Relaxed structures from a DFT study of the reaction Si-O + H2 → Si-H + H-O of one molecule with one Si-O bond in organosilicate glass (SiCOH) with one methyl group to three Si (modelled as Si30C10O55H30)

They can include metastable forms, forms that only their symmetry keeps from distorting, and reference structures, such as a clean host or a free molecule. Many lattices were held, and may come from another functional. Learned potentials proposed many of the starting structures, and made any amorphous part.

A cell of the film after the reaction (10 C, 32 H, 55 O and 30 Si atoms), relaxed in r2SCAN+rVV10:
127
Lattice="11.9512 -0.0943 0.067 -0.0942 12.1278 0.0674 0.0664 0.0679 11.9111" pbc="T T T"
Si 2.873 2.645 0.166
O 9.077 3.443 0.208
O 8.957 0.789 0.269
O 2.85 6.16 0.435
Si 1.546 7.141 0.355
Si 9.524 11.431 0.379
Si 8.553 4.966 0.484
O 2.044 8.676 0.51
O 3.578 1.276 0.66
C 8.242 10.155 0.689
O 9.817 5.958 0.836
H 8.699 9.177 0.876
Si 2.924 11.946 1.202
O 1.973 3.161 1.389
O 11.604 4.268 1.506
O 0.397 6.844 1.471
H 7.578 10.401 1.52
O 10.68 11.455 1.533
O 1.331 12.032 1.516
H 6.477 4.321 1.604
C 7.31 4.995 1.837
Si 11.088 5.755 1.822
O 11.683 1.756 1.954
H 6.902 6.002 1.969
Si 0.545 3.22 2.106
Si 11.951 0.177 2.16
H 4.86 11.133 2.506
C 3.773 11.164 2.629
H 3.412 10.13 2.672
H 7.758 4.677 2.786
H 4.121 2.445 3.064
H 9.735 8.542 3.142
H 5.209 1.049 3.183
H 5.841 2.679 3.391
O 10.573 5.879 3.35
H 8.466 10.8 3.41
H 11.474 8.493 3.459
C 4.982 2.028 3.597
O 0.837 3.554 3.648
H 10.611 10.018 3.579
H 3.532 11.642 3.583
O -0.063 12.098 3.746
C 10.53 8.95 3.774
H 7.933 0.241 3.873
H 6.893 10.895 4.22
C 7.909 11.307 4.2
H 5.441 6.321 4.345
O 2.809 4.902 4.771
O 10.728 1.916 4.88
Si 1.305 4.34 4.973
Si 10.64 5.66 4.962
Si 11.451 0.481 5.148
O 0.255 5.537 5.284
Si 4.735 2.068 5.415
O 9.802 4.335 5.388
C 5.131 6.416 5.391
H 4.602 7.367 5.505
Si 10.21 8.593 5.549
O 10.016 6.964 5.698
O 8.258 2.209 5.774
Si 4.059 4.998 5.835
Si 8.733 11.058 5.832
O 10.26 11.624 5.844
O 3.273 1.529 5.919
Si 9.772 2.787 5.861
O 4.917 3.623 5.854
H 6.033 6.444 6.009
O 0.77 0.713 6.07
O 8.907 9.444 6.113
O 5.864 1.173 6.172
O 1.283 3.288 6.195
O 11.496 9.038 6.436
H 4.552 9.871 6.538
Si 1.829 1.819 6.595
Si 7.357 1.293 6.786
O 7.889 11.912 6.954
O 3.374 5.054 7.305
O 10.328 2.516 7.36
C 4.476 10.084 7.61
H 4.245 11.149 7.712
Si 0.109 9.381 7.849
O 1.721 9.44 7.752
H 5.456 9.903 8.061
O 1.936 1.76 8.205
O 7.33 2.039 8.213
H 7.63 6.798 8.226
O 3.458 7.48 8.15
H 5.893 7.165 8.312
Si 2.801 6.027 8.433
O 1.184 6.11 8.391
Si 3.167 9.063 8.384
H 4.716 1.152 8.519
O 11.515 10.669 8.573
O 9.581 4.47 8.799
Si 10.369 3.063 8.88
C 6.799 7.02 8.906
O 11.564 8.082 8.886
H 4.01 2.591 9.236
O 11.937 3.125 9.329
C 4.781 1.833 9.37
O 6.334 4.246 9.397
Si 0.14 6.785 9.446
H 7.027 7.962 9.416
Si 1.079 2.054 9.549
Si 6.431 2.613 9.454
H 9.233 4.922 9.583
H 10.97 5.845 9.85
O 9.683 2.062 9.949
O 3.234 5.423 9.859
O 0.36 0.686 9.992
O 3.104 9.239 10
Si 6.606 5.674 10.133
Si 11.695 11.2 10.093
H 4.562 1.256 10.272
O 7.216 2.236 10.837
O 2.037 2.519 10.754
O 0.959 7.076 10.807
O 0.82 10.343 10.773
O 10.287 11.134 10.867
O 8.01 5.577 10.979
O 5.401 5.998 11.213
Si 2.283 9.852 11.239
Si 8.772 2.167 11.283
Si 3.895 5.409 11.325
H 7.694 10.131 11.697
O 4.041 3.865 11.81
O 3.164 11.072 11.804

A cell of the film after the gas was taken out (10 C, 30 H, 55 O and 30 Si atoms), relaxed in r2SCAN+rVV10:
125
Lattice="11.9512 -0.0943 0.067 -0.0942 12.1278 0.0674 0.0664 0.0679 11.9111" pbc="T T T"
O 2.672 5.796 0.123
Si 2.814 2.3 0.191
Si 9.586 11.663 0.286
O 3.036 10.564 0.407
O 8.828 3.529 0.607
Si 8.436 5.114 0.619
C 7.905 10.988 0.574
O 3.532 0.99 0.822
O 9.809 5.99 0.817
H 7.947 9.944 0.901
O 1.897 2.948 1.336
O 0.41 6.774 1.266
H 7.363 11.567 1.327
O 11.608 4.21 1.467
Si 2.806 11.734 1.501
O 10.558 11.455 1.589
Si 11.11 5.719 1.733
O 1.205 11.955 1.66
H 6.341 4.885 1.842
C 7.271 5.444 1.997
O 11.579 1.726 2.099
Si 0.513 3.156 2.112
H 7.02 6.507 2.056
Si 11.824 0.145 2.268
H 7.701 5.138 2.957
H 9.817 8.528 3.05
H 4.608 11.022 3.029
H 4.345 2.492 3.055
C 3.529 11.188 3.096
H 5.356 1.052 3.235
O 10.692 5.885 3.287
H 8.697 10.892 3.343
H 11.545 8.426 3.413
H 3.062 10.23 3.352
H 6.056 2.655 3.474
C 5.158 2.046 3.639
O 0.879 3.532 3.632
H 10.711 9.967 3.558
C 10.604 8.897 3.716
H 5.459 5.899 3.778
H 8.162 0.31 3.869
H 3.325 11.883 3.915
O 11.722 11.967 3.921
H 7.085 10.971 4.068
C 8.108 11.36 4.134
H 4.802 7.241 4.711
O 2.746 4.974 4.775
C 5.258 6.249 4.793
Si 10.607 5.605 4.879
Si 1.3 4.288 4.99
O 10.826 1.956 5.155
O 9.666 4.316 5.191
Si 11.452 0.464 5.296
O 0.16 5.383 5.349
H 6.215 6.349 5.317
Si 4.79 2.082 5.439
Si 10.235 8.52 5.474
Si 4.124 5.099 5.649
O 9.978 6.903 5.614
O 3.343 1.426 5.837
Si 8.781 11.014 5.817
O 8.341 2.143 5.926
O 4.79 3.639 5.902
Si 9.773 2.891 5.959
O 8.947 9.393 6.028
O 0.851 0.635 6.111
O 10.272 11.635 6.055
O 1.424 3.223 6.202
O 5.898 1.251 6.281
H 4.494 8.933 6.404
O 11.526 8.904 6.385
Si 1.942 1.734 6.581
Si 7.402 1.196 6.864
O 7.811 11.771 6.897
H 4.319 10.586 7.014
O 3.737 5.655 7.113
C 4.492 9.545 7.311
O 10.277 3.088 7.478
Si 0.105 9.105 7.828
O 1.718 9.162 7.781
H 5.486 9.483 7.764
O 1.313 5.925 8.123
H 5.896 6.652 8.087
O 2.098 1.65 8.189
H 7.66 6.506 8.239
O 7.472 1.784 8.352
Si 2.9 5.963 8.433
Si 3.184 8.993 8.469
O 11.473 10.324 8.631
C 6.731 6.683 8.792
O 11.535 7.737 8.754
Si 10.713 3.61 8.941
O 10.793 5.228 8.939
O 3.332 7.436 8.944
H 5.097 0.487 8.991
Si 0.067 6.349 9.08
H 4.174 1.965 9.244
H 6.786 7.69 9.219
O 0.242 3.179 9.262
Si 1.123 1.847 9.473
O 6.41 3.943 9.488
O 0.102 0.611 9.588
C 5.009 1.377 9.624
Si 6.577 2.323 9.607
O 3.228 4.897 9.605
O 3.242 9.851 9.848
O 9.653 3.118 10.033
Si 11.651 11.094 10.034
Si 6.562 5.437 10.127
H 4.773 1.032 10.633
O 0.572 6.346 10.617
O 2.003 1.953 10.813
O 0.91 10.56 10.827
O 10.302 10.984 10.907
O 7.448 2.03 10.954
Si 3.793 5.018 11.126
O 7.867 5.556 11.088
O 5.252 5.706 11.091
Si 2.309 9.843 11.168
Si 8.952 2.488 11.345
H 7.398 11.097 11.554
O 3.957 3.509 11.707
O 2 8.347 11.672
O 9.756 1.201 11.853
Si 1.454 6.853 11.872
